Relaxed point defects in LuFe2SiC (Cmcm)

Each is one defect in a periodic cell, named by the atoms that it adds and removes. Nearby atoms may have rearranged, and its site needn't be the most stable one. Unless it was free, the lattice is the bulk crystal's, which may come from another functional.

One interstitial H atom (C12Fe24HLu12Si12, net moment 0.3 μB), relaxed in r2SCAN with the lattice free:
61
Lattice="7.0146 -0.0038 -6.9752 -10.5206 0.0001 0.0013 -10.5208 10.6528 0.0075" pbc="T T T"
H -6.996 3.457 -6.828
Fe -3.503 1.781 -6.605
Fe 0.028 1.779 -6.608
Fe 3.521 1.764 -6.615
Fe -8.754 7.11 -6.603
Fe -5.242 7.107 -6.603
Fe -1.738 7.102 -6.604
Si -5.231 2.508 -5.206
Si -1.731 2.528 -5.248
Si 1.75 2.508 -5.216
Lu -7.001 4.945 -5.205
Lu -3.494 4.914 -5.239
Lu 0.02 4.919 -5.242
Si -10.507 7.854 -5.236
Si -6.999 7.86 -5.238
Si -3.489 7.85 -5.237
Lu -12.255 10.243 -5.24
Lu -8.754 10.243 -5.233
Lu -5.245 10.239 -5.239
Fe -3.468 1.745 -3.903
Fe -7.007 1.785 -3.868
Fe 0.004 1.777 -3.865
Fe -12.257 7.108 -3.872
Fe -8.752 7.112 -3.871
Fe -5.247 7.114 -3.873
C -7.002 0.025 -3.5
C -3.487 -0.001 -3.509
C 0.015 0.016 -3.496
C -12.254 5.349 -3.498
C -8.756 5.354 -3.488
C -5.246 5.356 -3.49
Fe -8.753 3.59 -3.109
Fe -5.267 3.598 -3.119
Fe -1.717 3.592 -3.125
Fe -14.012 8.899 -3.114
Fe -10.504 8.91 -3.115
Fe -7 8.917 -3.116
Si -3.491 2.805 -1.859
Lu -5.246 0.443 -1.764
Lu -1.736 0.439 -1.757
Lu -8.753 0.452 -1.752
Lu -14.011 5.784 -1.767
Si -10.515 2.843 -1.738
Si -6.99 2.842 -1.738
Lu -10.504 5.774 -1.749
Lu -7.001 5.776 -1.744
Si -15.77 8.169 -1.75
Si -12.255 8.165 -1.749
Si -8.751 8.169 -1.749
Fe -12.308 3.592 -0.379
Fe -8.752 3.584 -0.385
Fe -5.195 3.595 -0.382
Fe -17.521 8.918 -0.383
Fe -14.014 8.91 -0.386
Fe -10.502 8.916 -0.382
C -10.508 0.024 -0.013
C -6.995 0.025 -0.011
C -3.493 0.012 -0.014
C -8.753 5.344 -0.007
C -15.769 5.363 -0.006
C -12.255 5.36 -0.007
